Relaxed structures from a DFT study of PH adsorbed on Ni-terminated δ-Ni2Si(100) (axes b < a < c)

They can include metastable forms and reference structures, such as a clean host or a free molecule. Learned potentials proposed many of the starting structures, and made any amorphous part.

A slab (HNi48PSi24), relaxed in rev-vdW-DF2 with the first 32 atoms held:
74
Lattice="10.2355 0 0 -0.551 10.2207 0 0 0 22.5" pbc="T T F"
Ni 0.311 1.679 6
Ni 7.85 4.234 6
Ni 5.154 6.789 6
Ni 2.457 9.344 6
Ni 4.737 0.949 6.646
Ni 2.041 3.504 6.646
Ni 9.58 6.059 6.646
Ni 6.883 8.614 6.646
Si 9.008 0.055 6.872
Si 6.311 2.61 6.872
Si 3.615 5.165 6.872
Si 0.918 7.72 6.872
Si 2.542 1.332 7.232
Si -0.155 3.887 7.232
Si 7.384 6.443 7.232
Si 4.687 8.998 7.232
Ni 8.507 2.226 7.459
Ni 5.81 4.782 7.459
Ni 3.114 7.337 7.459
Ni 0.417 9.892 7.459
Ni 6.777 0.401 8.104
Ni 4.081 2.956 8.104
Ni 1.384 5.511 8.104
Ni 8.923 8.067 8.104
Ni 0.762 2.154 8.508
Ni 8.3 4.709 8.508
Ni 5.604 7.264 8.508
Ni 2.907 9.819 8.508
Ni 9.268 0.329 9.154
Ni 6.571 2.884 9.154
Ni 3.874 5.439 9.154
Ni 1.178 7.994 9.154
Si 2.291 3.768 9.247
Si 5.004 1.216 9.35
Si 9.832 6.34 9.35
Si 7.141 8.887 9.348
Si 8.736 2.462 9.792
Si 6.046 5.021 9.78
Si 3.34 7.585 9.78
Si 0.64 10.133 9.792
Ni 2.781 1.578 9.902
Ni 0.078 4.14 9.902
Ni 7.619 6.689 9.942
Ni 4.921 9.246 9.942
Ni 7.199 0.844 10.542
Ni 9.342 8.511 10.542
Ni 4.513 3.385 10.554
Ni 1.789 5.966 10.554
Ni 7.897 4.273 11.039
Ni 2.493 9.393 11.039
Ni 0.359 1.729 11.074
Ni 5.179 6.817 11.061
Ni 2.038 3.501 11.447
Ni 4.702 0.951 11.594
Ni 9.584 6.024 11.594
Ni 6.862 8.592 11.577
Si 3.604 5.154 11.979
Si 2.519 1.314 12.221
Ni 8.475 2.197 12.23
Si -0.171 3.864 12.221
Ni 5.816 4.736 12.233
Ni 3.068 7.34 12.233
Ni 0.389 9.859 12.23
Si 6.233 2.52 12.282
Si 7.373 6.429 12.27
Si 0.833 7.637 12.282
Si 4.675 8.986 12.27
Si 8.388 10.202 12.276
Ni 6.743 0.356 12.91
Ni 8.88 8.03 12.91
Ni 3.985 2.962 12.972
Ni 1.395 5.416 12.972
P 2.93 4.442 14.205
H 3.743 5.3 15.026

A slab (HNi48PSi24), relaxed in rev-vdW-DF2 with the first 32 atoms held:
74
Lattice="10.2355 0 0 -0.551 10.2207 0 0 0 22.5" pbc="T T F"
Ni 0.311 1.679 6
Ni 7.85 4.234 6
Ni 5.154 6.789 6
Ni 2.457 9.344 6
Ni 4.737 0.949 6.646
Ni 2.041 3.504 6.646
Ni 9.58 6.059 6.646
Ni 6.883 8.614 6.646
Si 9.008 0.055 6.872
Si 6.311 2.61 6.872
Si 3.615 5.165 6.872
Si 0.918 7.72 6.872
Si 2.542 1.332 7.232
Si -0.155 3.887 7.232
Si 7.384 6.443 7.232
Si 4.687 8.998 7.232
Ni 8.507 2.226 7.459
Ni 5.81 4.782 7.459
Ni 3.114 7.337 7.459
Ni 0.417 9.892 7.459
Ni 6.777 0.401 8.104
Ni 4.081 2.956 8.104
Ni 1.384 5.511 8.104
Ni 8.923 8.067 8.104
Ni 0.762 2.154 8.508
Ni 8.3 4.709 8.508
Ni 5.604 7.264 8.508
Ni 2.907 9.819 8.508
Ni 9.268 0.329 9.154
Ni 6.571 2.884 9.154
Ni 3.874 5.439 9.154
Ni 1.178 7.994 9.154
Si 4.994 1.219 9.317
Si 2.296 3.78 9.344
Si 9.84 6.334 9.341
Si 7.145 8.884 9.344
Si 8.735 2.464 9.782
Si 6.035 5.022 9.782
Si 3.339 7.571 9.791
Si 0.638 10.13 9.791
Ni 2.773 1.578 9.916
Ni 0.078 4.135 9.925
Ni 7.619 6.688 9.925
Ni 4.92 9.242 9.916
Ni 1.8 5.954 10.541
Ni 9.343 8.506 10.541
Ni 7.217 0.822 10.56
Ni 4.477 3.418 10.56
Ni 0.34 1.726 11.041
Ni 7.889 4.275 11.041
Ni 5.199 6.82 11.041
Ni 2.474 9.363 11.062
Ni 4.699 0.909 11.534
Ni 2.021 3.483 11.575
Ni 9.562 6.041 11.569
Ni 6.863 8.594 11.575
Si 6.287 2.585 12.008
Si 2.497 1.32 12.234
Ni 8.494 2.193 12.241
Ni 5.777 4.767 12.241
Ni 3.096 7.287 12.23
Si 4.678 8.952 12.234
Ni 0.368 9.872 12.23
Si -0.172 3.875 12.253
Si 3.534 5.065 12.305
Si 7.372 6.424 12.253
Si 0.86 7.659 12.27
Si 8.361 10.19 12.305
Ni 6.672 0.37 12.946
Ni 4.055 2.85 12.946
Ni 1.336 5.478 12.903
Ni 8.892 8.017 12.903
P 4.981 1.206 14.083
H 4.042 0.216 14.548

A slab (HNi48PSi24), relaxed in rev-vdW-DF2 with the first 32 atoms held:
74
Lattice="10.2355 0 0 -0.551 10.2207 0 0 0 22.5" pbc="T T F"
Ni 0.311 1.679 6
Ni 7.85 4.234 6
Ni 5.154 6.789 6
Ni 2.457 9.344 6
Ni 4.737 0.949 6.646
Ni 2.041 3.504 6.646
Ni 9.58 6.059 6.646
Ni 6.883 8.614 6.646
Si 9.008 0.055 6.872
Si 6.311 2.61 6.872
Si 3.615 5.165 6.872
Si 0.918 7.72 6.872
Si 2.542 1.332 7.232
Si -0.155 3.887 7.232
Si 7.384 6.443 7.232
Si 4.687 8.998 7.232
Ni 8.507 2.226 7.459
Ni 5.81 4.782 7.459
Ni 3.114 7.337 7.459
Ni 0.417 9.892 7.459
Ni 6.777 0.401 8.104
Ni 4.081 2.956 8.104
Ni 1.384 5.511 8.104
Ni 8.923 8.067 8.104
Ni 0.762 2.154 8.508
Ni 8.3 4.709 8.508
Ni 5.604 7.264 8.508
Ni 2.907 9.819 8.508
Ni 9.268 0.329 9.154
Ni 6.571 2.884 9.154
Ni 3.874 5.439 9.154
Ni 1.178 7.994 9.154
Si 4.972 1.207 9.257
Si 7.152 8.876 9.327
Si 2.285 3.782 9.379
Si 9.846 6.329 9.364
Si 8.76 2.487 9.721
Si 6.045 5.043 9.77
Si 3.344 7.574 9.793
Si 0.636 10.146 9.815
Ni 2.76 1.577 9.947
Ni 7.628 6.694 9.942
Ni 4.938 9.249 9.901
Ni 0.088 4.134 9.973
Ni 4.43 3.471 10.535
Ni 1.806 5.951 10.545
Ni 9.36 8.5 10.539
Ni 7.298 0.827 10.574
Ni 7.918 4.252 11.03
Ni 5.209 6.834 11.039
Ni 2.498 9.362 11.071
Ni 0.167 1.73 11.153
Ni 4.743 0.899 11.468
Si 6.29 2.616 11.637
Ni 2.039 3.413 11.643
Ni 9.562 6.045 11.599
Ni 6.882 8.629 11.568
Ni 5.811 4.781 12.235
Ni 3.102 7.262 12.232
Si 4.679 8.93 12.218
Ni 0.401 9.872 12.23
Si 8.941 0.047 12.263
Si 2.576 1.287 12.286
Si -0.202 3.853 12.304
Si 3.547 5.03 12.289
Si 7.384 6.46 12.28
Si 0.865 7.649 12.294
Ni 8.313 2.273 12.589
Ni 4.279 2.814 12.944
Ni 1.345 5.451 12.9
Ni 8.897 8.07 12.903
Ni 6.67 0.346 12.957
P 6.266 2.295 13.991
H 6.203 0.646 14.417

A slab (HNi48PSi24), relaxed in rev-vdW-DF2 with the first 32 atoms held:
74
Lattice="10.2355 0 0 -0.551 10.2207 0 0 0 22.5" pbc="T T F"
Ni 0.311 1.679 6
Ni 7.85 4.234 6
Ni 5.154 6.789 6
Ni 2.457 9.344 6
Ni 4.737 0.949 6.646
Ni 2.041 3.504 6.646
Ni 9.58 6.059 6.646
Ni 6.883 8.614 6.646
Si 9.008 0.055 6.872
Si 6.311 2.61 6.872
Si 3.615 5.165 6.872
Si 0.918 7.72 6.872
Si 2.542 1.332 7.232
Si -0.155 3.887 7.232
Si 7.384 6.443 7.232
Si 4.687 8.998 7.232
Ni 8.507 2.226 7.459
Ni 5.81 4.782 7.459
Ni 3.114 7.337 7.459
Ni 0.417 9.892 7.459
Ni 6.777 0.401 8.104
Ni 4.081 2.956 8.104
Ni 1.384 5.511 8.104
Ni 8.923 8.067 8.104
Ni 0.762 2.154 8.508
Ni 8.3 4.709 8.508
Ni 5.604 7.264 8.508
Ni 2.907 9.819 8.508
Ni 9.268 0.329 9.154
Ni 6.571 2.884 9.154
Ni 3.874 5.439 9.154
Ni 1.178 7.994 9.154
Si 2.294 3.763 9.277
Si 9.831 6.342 9.341
Si 7.14 8.889 9.347
Si 5.002 1.215 9.352
Si 8.734 2.465 9.789
Si 6.054 5.027 9.769
Si 3.341 7.59 9.777
Si 0.643 10.134 9.793
Ni 2.78 1.575 9.923
Ni 0.083 4.143 9.897
Ni 7.62 6.693 9.942
Ni 4.921 9.247 9.943
Ni 7.203 0.846 10.543
Ni 4.542 3.377 10.547
Ni 9.342 8.515 10.541
Ni 1.782 5.99 10.562
Ni 7.89 4.273 11.044
Ni 0.346 1.724 11.069
Ni 5.181 6.828 11.05
Ni 2.486 9.361 11.06
Ni 2.029 3.494 11.487
Ni 4.693 0.936 11.596
Ni 9.576 6.035 11.585
Ni 6.863 8.597 11.577
Si 3.611 5.162 11.861
Si 2.511 1.309 12.246
Ni 8.467 2.201 12.242
Si 6.223 2.519 12.246
Si -0.194 3.869 12.193
Ni 5.811 4.745 12.234
Ni 0.382 9.864 12.238
Si 7.371 6.436 12.271
Ni 3.076 7.316 12.286
Si 0.836 7.644 12.259
Si 4.672 8.979 12.273
Si 8.383 10.208 12.288
Ni 6.735 0.357 12.91
Ni 3.954 2.967 12.945
Ni 8.881 8.035 12.908
Ni 1.378 5.399 12.973
P 3.105 4.593 14.124
H 1.432 4.72 14.377

A slab (HNi48PSi24), relaxed in rev-vdW-DF2 with the first 32 atoms held:
74
Lattice="10.2355 0 0 -0.551 10.2207 0 0 0 22.5" pbc="T T F"
Ni 0.311 1.679 6
Ni 7.85 4.234 6
Ni 5.154 6.789 6
Ni 2.457 9.344 6
Ni 4.737 0.949 6.646
Ni 2.041 3.504 6.646
Ni 9.58 6.059 6.646
Ni 6.883 8.614 6.646
Si 9.008 0.055 6.872
Si 6.311 2.61 6.872
Si 3.615 5.165 6.872
Si 0.918 7.72 6.872
Si 2.542 1.332 7.232
Si -0.155 3.887 7.232
Si 7.384 6.443 7.232
Si 4.687 8.998 7.232
Ni 8.507 2.226 7.459
Ni 5.81 4.782 7.459
Ni 3.114 7.337 7.459
Ni 0.417 9.892 7.459
Ni 6.777 0.401 8.104
Ni 4.081 2.956 8.104
Ni 1.384 5.511 8.104
Ni 8.923 8.067 8.104
Ni 0.762 2.154 8.508
Ni 8.3 4.709 8.508
Ni 5.604 7.264 8.508
Ni 2.907 9.819 8.508
Ni 9.268 0.329 9.154
Ni 6.571 2.884 9.154
Ni 3.874 5.439 9.154
Ni 1.178 7.994 9.154
Si 4.997 1.22 9.333
Si 2.293 3.782 9.347
Si 9.839 6.331 9.348
Si 7.147 8.884 9.341
Si 8.743 2.471 9.773
Si 6.04 5.031 9.777
Si 3.339 7.575 9.786
Si 0.648 10.13 9.785
Ni 2.783 1.582 9.912
Ni 0.08 4.133 9.945
Ni 7.618 6.692 9.937
Ni 4.927 9.248 9.913
Ni 4.486 3.427 10.539
Ni 1.805 5.956 10.543
Ni 9.349 8.509 10.539
Ni 7.214 0.844 10.555
Ni 5.188 6.825 11.046
Ni 0.342 1.71 11.051
Ni 7.877 4.27 11.056
Ni 2.499 9.379 11.054
Ni 4.724 0.899 11.573
Ni 2.038 3.479 11.59
Ni 9.558 6.037 11.578
Ni 6.858 8.61 11.581
Si 6.27 2.599 11.985
Si 2.494 1.317 12.207
Ni 8.487 2.196 12.229
Ni 5.77 4.781 12.243
Ni 3.078 7.304 12.237
Si 4.677 8.933 12.222
Ni 0.399 9.851 12.23
Si 8.407 10.193 12.21
Si -0.171 3.871 12.272
Si 3.532 5.094 12.273
Si 7.369 6.434 12.267
Si 0.844 7.639 12.288
Ni 4.091 2.888 12.94
Ni 1.337 5.473 12.913
Ni 8.886 8.026 12.907
Ni 6.723 0.37 12.988
P 5.143 1.397 14.083
H 6.752 1.228 14.343
